Relaxed structures from a DFT study of SiF2I2 adsorbed on Si-terminated Mo3Si(110)

They can include metastable forms and reference structures, such as a clean host or a free molecule. Learned potentials proposed many of the starting structures, and made any amorphous part.

A slab (F2I2Mo48Si25), relaxed in rev-vdW-DF2 with the first 32 atoms held:
77
Lattice="11.9807 0 0 -3.9936 11.2955 0 0 0 25" pbc="T T F"
Si 5.99 0 6
Si 9.984 1.412 6
Si 1.997 2.824 6
Si 5.99 4.236 6
Si -1.997 5.648 6
Si 1.997 7.06 6
Si 5.99 8.472 6
Si -1.997 9.884 6
Mo 0.499 0.706 6.865
Mo 3.494 0.706 6.865
Mo -0.499 3.53 6.865
Mo 8.486 3.53 6.865
Mo 4.493 6.354 6.865
Mo 7.488 6.354 6.865
Mo 0.499 9.178 6.865
Mo 3.494 9.178 6.865
Mo 7.987 0.706 7.729
Mo 5.99 2.118 7.729
Mo 3.994 3.53 7.729
Mo 1.997 4.942 7.729
Mo 0 6.354 7.729
Mo -1.997 7.766 7.729
Mo 7.987 9.178 7.729
Mo 5.99 10.589 7.729
Mo 1.498 2.118 8.594
Mo 10.483 2.118 8.594
Mo 6.489 4.942 8.594
Mo 9.485 4.942 8.594
Mo 2.496 7.766 8.594
Mo 5.491 7.766 8.594
Mo -1.498 10.589 8.594
Mo 1.498 10.589 8.594
Si 0.007 0.012 9.438
Si 3.992 1.41 9.449
Si 7.984 2.826 9.448
Si -0.008 4.221 9.434
Si 3.996 5.646 9.448
Si 7.977 7.045 9.436
Si 0.009 8.482 9.438
Si 3.983 9.871 9.434
Mo 9.415 0.627 10.308
Mo 6.549 0.787 10.312
Mo 2.553 3.613 10.312
Mo 1.446 6.261 10.308
Mo -1.444 6.44 10.316
Mo -2.557 9.091 10.316
Mo 6.553 9.257 10.316
Mo 5.446 3.466 10.355
Mo 9.979 3.527 11.139
Mo 3.993 7.76 11.139
Mo 1.987 0.697 11.158
Mo 0.004 2.115 11.155
Mo 7.989 4.946 11.16
Mo 5.994 6.357 11.16
Mo 1.993 9.181 11.155
Mo -0.005 10.578 11.158
Mo 4.422 2.017 12.057
Mo 0.438 4.861 12.073
Mo 8.441 7.702 12.109
Mo -0.471 7.818 12.117
Mo 4.437 10.505 12.073
Mo 7.528 10.634 12.117
Mo 7.617 2.241 12.165
Mo 3.568 5.104 12.165
Si 6.046 0.086 12.683
Si 9.975 1.325 12.663
Si 2.059 2.905 12.683
Si -1.955 5.696 12.688
Si 1.917 7.022 12.662
Si 6.022 8.527 12.688
Si -2.044 9.817 12.691
Si 5.967 4.201 12.801
I 8.189 2.575 14.979
I 3.693 5.754 14.98
Si 6.052 4.325 15.19
F 6.839 5.436 16.045
F 5.33 3.299 16.198

A slab (F2I2Mo48Si25), relaxed in rev-vdW-DF2 with the first 32 atoms held:
77
Lattice="11.9807 0 0 -3.9936 11.2955 0 0 0 25" pbc="T T F"
Si 5.99 0 6
Si 9.984 1.412 6
Si 1.997 2.824 6
Si 5.99 4.236 6
Si -1.997 5.648 6
Si 1.997 7.06 6
Si 5.99 8.472 6
Si -1.997 9.884 6
Mo 0.499 0.706 6.865
Mo 3.494 0.706 6.865
Mo -0.499 3.53 6.865
Mo 8.486 3.53 6.865
Mo 4.493 6.354 6.865
Mo 7.488 6.354 6.865
Mo 0.499 9.178 6.865
Mo 3.494 9.178 6.865
Mo 7.987 0.706 7.729
Mo 5.99 2.118 7.729
Mo 3.994 3.53 7.729
Mo 1.997 4.942 7.729
Mo 0 6.354 7.729
Mo -1.997 7.766 7.729
Mo 7.987 9.178 7.729
Mo 5.99 10.589 7.729
Mo 1.498 2.118 8.594
Mo 10.483 2.118 8.594
Mo 6.489 4.942 8.594
Mo 9.485 4.942 8.594
Mo 2.496 7.766 8.594
Mo 5.491 7.766 8.594
Mo -1.498 10.589 8.594
Mo 1.498 10.589 8.594
Si 3.984 1.403 9.435
Si 7.997 2.829 9.433
Si -0.003 4.229 9.441
Si 3.993 5.663 9.439
Si 7.983 7.051 9.436
Si 0.008 8.481 9.45
Si 3.986 9.872 9.436
Si -3.986 11.293 9.45
Mo 9.443 0.613 10.322
Mo 6.55 0.792 10.319
Mo 5.425 3.442 10.313
Mo 2.53 3.631 10.318
Mo 1.416 6.284 10.32
Mo -1.418 6.418 10.296
Mo -2.531 9.097 10.327
Mo 6.549 9.265 10.313
Mo 2.005 0.71 11.138
Mo 7.976 4.923 11.142
Mo 5.979 6.35 11.15
Mo 0.004 2.113 11.161
Mo 9.987 3.525 11.158
Mo 3.995 7.771 11.151
Mo 1.996 9.185 11.161
Mo 0.007 10.604 11.172
Mo 8.408 7.661 12.025
Mo 4.454 2.068 12.119
Mo 7.532 2.182 12.105
Mo 3.545 5.032 12.091
Mo 4.447 10.512 12.102
Mo 0.405 4.812 12.202
Mo -0.433 7.862 12.248
Mo 7.587 10.727 12.153
Si -1.983 5.733 12.635
Si 6.045 0.065 12.693
Si 9.932 1.347 12.694
Si 2.06 2.88 12.683
Si 5.938 4.175 12.685
Si 1.956 6.997 12.676
Si 6.048 8.55 12.684
Si -1.984 9.819 12.748
Si -0.455 7.474 14.702
I -3.291 10.78 14.875
I 0.173 4.875 15.12
F -1.787 7.514 15.615
F 0.633 8.176 15.668

A slab (F2I2Mo48Si25), relaxed in rev-vdW-DF2 with the first 32 atoms held:
77
Lattice="11.9807 0 0 -3.9936 11.2955 0 0 0 25" pbc="T T F"
Si 5.99 0 6
Si 9.984 1.412 6
Si 1.997 2.824 6
Si 5.99 4.236 6
Si -1.997 5.648 6
Si 1.997 7.06 6
Si 5.99 8.472 6
Si -1.997 9.884 6
Mo 0.499 0.706 6.865
Mo 3.494 0.706 6.865
Mo -0.499 3.53 6.865
Mo 8.486 3.53 6.865
Mo 4.493 6.354 6.865
Mo 7.488 6.354 6.865
Mo 0.499 9.178 6.865
Mo 3.494 9.178 6.865
Mo 7.987 0.706 7.729
Mo 5.99 2.118 7.729
Mo 3.994 3.53 7.729
Mo 1.997 4.942 7.729
Mo 0 6.354 7.729
Mo -1.997 7.766 7.729
Mo 7.987 9.178 7.729
Mo 5.99 10.589 7.729
Mo 1.498 2.118 8.594
Mo 10.483 2.118 8.594
Mo 6.489 4.942 8.594
Mo 9.485 4.942 8.594
Mo 2.496 7.766 8.594
Mo 5.491 7.766 8.594
Mo -1.498 10.589 8.594
Mo 1.498 10.589 8.594
Si 3.983 1.397 9.436
Si 7.996 2.835 9.438
Si -0.011 4.223 9.434
Si 4.001 5.66 9.438
Si 7.986 7.058 9.449
Si -0.003 8.473 9.448
Si 3.985 9.869 9.434
Si -3.991 11.293 9.448
Mo 9.433 0.613 10.308
Mo 6.543 0.792 10.316
Mo 5.43 3.443 10.317
Mo 2.559 3.609 10.316
Mo 1.427 6.274 10.308
Mo -1.438 6.435 10.312
Mo 6.547 9.261 10.312
Mo -2.541 9.114 10.355
Mo -0.001 2.112 11.138
Mo 1.992 9.175 11.139
Mo 2 0.709 11.16
Mo 9.98 3.533 11.155
Mo 7.982 4.93 11.158
Mo 5.981 6.345 11.158
Mo 3.998 7.763 11.155
Mo 0.002 10.594 11.16
Mo 4.447 2.054 12.109
Mo 7.516 2.171 12.117
Mo 0.443 4.857 12.073
Mo 3.535 4.986 12.116
Mo 8.416 7.666 12.058
Mo 4.431 10.508 12.073
Mo -0.371 7.889 12.165
Mo 7.561 10.752 12.165
Si 6.033 0.048 12.688
Si 9.904 1.374 12.662
Si 2.028 2.88 12.688
Si 5.943 4.169 12.691
Si -1.941 5.733 12.683
Si 1.988 6.972 12.662
Si 6.052 8.553 12.683
Si -2.022 9.848 12.803
I 11.685 0.108 14.978
I 0.204 8.228 14.978
Si -1.915 9.997 15.191
F -1.115 11.128 16.008
F -2.62 8.999 16.24
